Relaxed structures from a DFT study of gaseous RuH(CO); name: carbonylhydridoruthenium

They can include metastable forms and fragments. An ion may have rearranged or come apart. Learned potentials proposed many of the starting structures.

The neutral form of RuH(CO) (1 C, 1 H, 1 O and 1 Ru atoms, doublet), relaxed in ωB97X-D3(BJ):
4
pbc="F F F"
Ru -0.375 1.19 0.289
H -0.905 0.111 1.286
C 0.399 -0.191 -0.536
O 0.881 -1.11 -1.039

The cation of RuH(CO) (1 C, 1 H, 1 O and 1 Ru atoms, charge +1, triplet), relaxed in ωB97X-D3(BJ):
4
pbc="F F F"
Ru -0.469 1.229 0.356
H -0.772 0.014 1.274
C 0.374 -0.189 -0.555
O 0.866 -1.055 -1.075

The anion of RuH(CO) (1 C, 1 H, 1 O and 1 Ru atoms, charge -1, triplet), relaxed in ωB97X-D3(BJ):
4
pbc="F F F"
Ru -0.426 0.125 0.627
H -1.411 0.407 2.07
C 0.594 -0.171 -0.871
O 1.243 -0.362 -1.826
